Relaxed structures: F-43m YPtSb(110) on P-4m2 CdZnTe2(100) [zincblende (110)]

1 cell of YPtSb(110) on 1 of CdZnTe2(100), with [1-10] along [010]; the film is strained by −2.8% and −4.6% in the plane and +3.5% along its normal. The learned potential PET-MAD placed the film on the substrate, for up to three pairs of terminations. DFT then relaxed up to 6 Å on each side of the interface, with the rest of the substrate held and the rest of the film rigid, and the same atoms of each slab alone.

The strained slab of F-43m YPtSb(110) alone (10 Pt, 10 Sb and 10 Y atoms), relaxed in r2SCAN+rVV10:
30
Lattice="4.4305 0 0 0 6.3806 0 0 0 35.84" pbc="T T F"
Sb 0.016 1.292 6.951
Y 0.016 4.578 7.123
Pt 2.231 2.907 7.344
Y 2.232 1.374 9.513
Sb 2.231 4.531 9.513
Pt 0.016 6.054 9.529
Sb 0.017 1.31 11.917
Pt 2.231 2.911 11.916
Y 0.017 4.572 11.917
Y 2.232 1.382 14.319
Sb 2.232 4.501 14.319
Pt 0.015 6.101 14.318
Sb 0.017 1.31 16.72
Pt 2.231 2.911 16.719
Y 0.017 4.572 16.72
Y 2.232 1.382 19.122
Sb 2.232 4.501 19.122
Pt 0.015 6.101 19.12
Sb 0.017 1.31 21.523
Pt 2.231 2.911 21.522
Y 0.017 4.572 21.523
Y 2.232 1.382 23.925
Sb 2.232 4.501 23.925
Pt 0.015 6.101 23.923
Sb 0.016 1.323 26.318
Pt 2.229 2.879 26.343
Y 0.015 4.555 26.304
Pt 0.013 6.065 28.533
Y 2.23 1.391 28.744
Sb 2.232 4.501 28.842

The interface (5 Cd, 10 Pt, 10 Sb, 10 Te, 10 Y and 5 Zn atoms), relaxed in r2SCAN+rVV10:
50
Lattice="4.4305 0 0 0 6.3806 0 0 0 57.6" pbc="T T F"
Te 2.211 4.465 6.742
Cd 4.427 5.92 7.462
Zn 2.213 3.23 9.048
Te 4.428 1.747 9.108
Cd 0 0 11.312
Te 2.215 4.653 11.312
Te 0 1.727 13.527
Zn 2.215 3.19 13.527
Cd 0 0 15.742
Te 2.215 4.653 15.742
Te 0 1.727 17.957
Zn 2.215 3.19 17.957
Cd 0 0 20.173
Te 2.215 4.653 20.173
Te 4.421 1.71 22.401
Zn 2.205 3.158 22.358
Te 2.2 4.669 24.544
Cd 4.415 0.003 24.644
Zn 2.192 3.441 26.825
Te 4.408 1.651 26.897
Sb 2.192 4.741 29.133
Y 2.192 1.596 29.175
Pt 4.407 6.301 29.313
Sb 4.407 1.494 31.571
Pt 2.192 3.067 31.559
Y 4.407 4.735 31.555
Y 2.192 1.562 33.953
Sb 2.192 4.68 33.954
Pt 4.406 6.281 33.952
Sb 4.407 1.49 36.355
Pt 2.19 3.091 36.354
Y 4.407 4.752 36.355
Y 2.192 1.562 38.756
Sb 2.192 4.68 38.757
Pt 4.406 6.281 38.755
Sb 4.407 1.49 41.158
Pt 2.19 3.091 41.157
Y 4.407 4.752 41.158
Y 2.192 1.562 43.559
Sb 2.192 4.68 43.56
Pt 4.406 6.281 43.558
Sb 4.407 1.49 45.961
Pt 2.19 3.091 45.96
Y 4.407 4.752 45.961
Y 2.19 1.544 48.34
Sb 2.191 4.692 48.354
Pt 4.404 6.249 48.379
Pt 2.188 3.055 50.569
Y 4.405 4.761 50.781
Sb 4.406 1.49 50.878
